Relaxed structures from a DFT study of N on O's site in amorphous In-Ga-Zn oxide (In:Ga:Zn = 4:2:3)

They can include metastable forms and reference structures, such as a clean host or a free molecule. Learned potentials proposed many of the starting structures, and made any amorphous part.

A periodic cell (Ga16In32NO95Zn24, charge -1), relaxed in HSE06:
168
Lattice="12.8314 0 0 0 12.8314 0 0 0 12.8314" pbc="T T T"
O 11.701 1.488 0.082
O 4.825 2.721 0.07
Zn 7.312 9.46 0.192
In 6.807 1.824 0.288
O 5.451 10.321 0.295
O 0.715 12.207 0.294
O 12.383 4.386 0.492
O 2.208 9.306 0.467
O 9.627 12.494 0.465
Zn 4.103 8.933 0.589
O 8.711 2.736 0.743
O 6.343 5.622 0.728
Zn 0.606 1.268 0.762
Zn 8.465 6.169 0.751
In 1.7 4.376 1.102
O 1.979 6.467 1.095
In 3.771 1.114 1.188
O 2.012 2.321 1.174
O 7.848 7.929 1.217
O 5.815 0.435 1.446
Zn 5.245 4.145 1.428
O 11.752 7.077 1.371
In 10.277 1.548 1.617
Zn 11.343 9.037 1.63
In 1.681 10.878 1.653
O 7.681 10.664 1.767
Zn 6.418 6.998 2.243
O 4.695 7.85 2.233
In 5.727 11.274 2.242
O 3.542 11.72 2.188
In 11.308 5.026 2.317
O 9.084 5.085 2.267
O 6.527 3.045 2.403
Zn 3.465 6.387 2.422
In 9.38 11.599 2.389
O 3.62 4.474 2.473
O 11.236 12.692 2.479
O 0.315 9.408 2.595
Ga 8.316 3.345 2.728
In 0.766 7.331 2.675
O 11.045 3.028 2.927
Zn 8.07 8.935 2.938
O 0.55 5.174 3.029
O 10.006 9.611 2.978
O 8.723 1.48 3.209
O 3.939 1.475 3.316
Zn 5.936 1.41 3.461
O 1.133 11.891 3.472
O 6.136 9.65 3.734
O 7.658 7.105 3.832
O 2.576 7.375 3.947
Ga 12.327 12.625 3.895
Zn 3.538 3.217 4.046
O 10.822 6.217 4.027
Ga 9.014 5.893 4.127
O 5.584 12.318 4.148
In 4.386 8.555 4.198
In 3.387 12.379 4.214
O 1.676 2.809 4.436
O 8.648 11.722 4.355
O 8.783 4.027 4.483
Ga 0.783 4.37 4.646
In 0.631 10.037 4.629
O 3.019 10.157 4.794
O 0.135 7.877 4.884
Ga 8.284 0.651 5.034
In 10.593 2.771 4.979
Zn 9.998 10.139 4.953
O 11.671 11.262 5.01
O 12.365 1.156 5.13
O 6.879 1.99 5.237
O 5.318 7.051 5.273
In 6.774 10.911 5.333
O 12.077 4.071 5.618
Ga 1.235 1.612 5.748
O 2.206 0.082 5.848
O 9.828 1.107 5.917
O 4.272 3.511 5.917
Zn 5.055 5.296 5.942
In 11.266 7.007 5.909
O 1.787 5.198 5.964
In 1.768 7.226 6.019
O 8.198 9.396 5.999
Zn 7.729 3.576 6.062
O 9.126 6.597 6.053
In 7.164 7.473 6.154
O 10.979 9.02 6.537
O 7.407 12.569 6.53
Zn 11.228 12.681 6.452
Ga 3.383 9.981 6.636
O 5.199 10.421 6.597
Zn 5.585 1.978 6.705
O 6.86 5.17 6.735
O 1.026 10.225 6.675
O 3.35 8.157 6.915
O 9.468 3.502 7.063
O 4.442 0.66 7.449
O 1.299 2.505 7.384
In 2.857 4.078 7.522
Zn 9.352 5.392 7.548
Ga 12.528 9.348 7.595
Zn 9.379 9.498 7.596
Zn 1.672 12.025 7.559
In 12.501 4.044 7.654
O 0.464 7.695 7.742
O 11.331 5.843 7.756
O 10.056 11.581 7.822
O 4.37 5.532 7.892
O 12.59 12.683 7.923
Ga 8.368 12.286 8.052
O 6.136 7.844 8.201
O 3.168 10.886 8.216
Ga 4.344 7.339 8.313
In 5.238 11.673 8.294
O 6.362 2.71 8.483
O 11.709 2.407 8.642
O 1.268 4.987 8.695
In 9.639 2.557 8.843
In 6.301 4.777 8.787
O 7.215 11.09 8.803
Ga 3.736 1.332 9.018
O 8.396 0.931 9.165
Ga 0.351 1.312 9.157
O 8.368 5.126 9.184
O 8.924 8.588 9.21
O 11.852 9.931 9.19
Ga 11.495 11.749 9.209
O 2.113 0.444 9.254
O 3.476 3.095 9.441
In 12.675 6.63 9.397
O 3.305 7.714 9.769
In 6.917 9.199 9.769
Zn 3.193 9.639 9.847
O 5.17 0.524 9.94
Ga 6.798 1.558 9.978
O 5.071 10.369 10.165
Zn 1.64 3.981 10.318
In 8.919 6.66 10.43
O 12.556 12.724 10.5
O 12.246 4.977 10.627
O 0.775 2.325 10.718
O 5.434 5.128 10.655
O 10.891 7.483 10.677
O 1.672 10.364 10.707
O 10.254 11.608 10.659
In 10.267 9.477 10.764
O 10.005 2.77 10.856
O 7.099 7.507 11.112
In 1.749 12.324 11.16
O 7.224 2.885 11.271
Zn 4.285 3.701 11.288
O 0.647 7.375 11.298
O 8.244 10.021 11.464
In 11.901 3.133 11.561
O 7.001 0.222 11.652
In 2.585 6.798 11.695
In 5.234 11.864 11.655
Zn 8.557 11.955 11.677
Ga 8.805 3.709 11.882
O 2.584 4.682 11.867
Ga 5.862 6.404 11.899
Zn 0.683 9.269 11.938
N 9.461 5.455 12.118
In 11.65 6.217 12.248
O 3.462 12.803 12.236
O 4.401 7.372 12.341
In 11.51 12.13 12.359
O 11.632 9.89 12.589
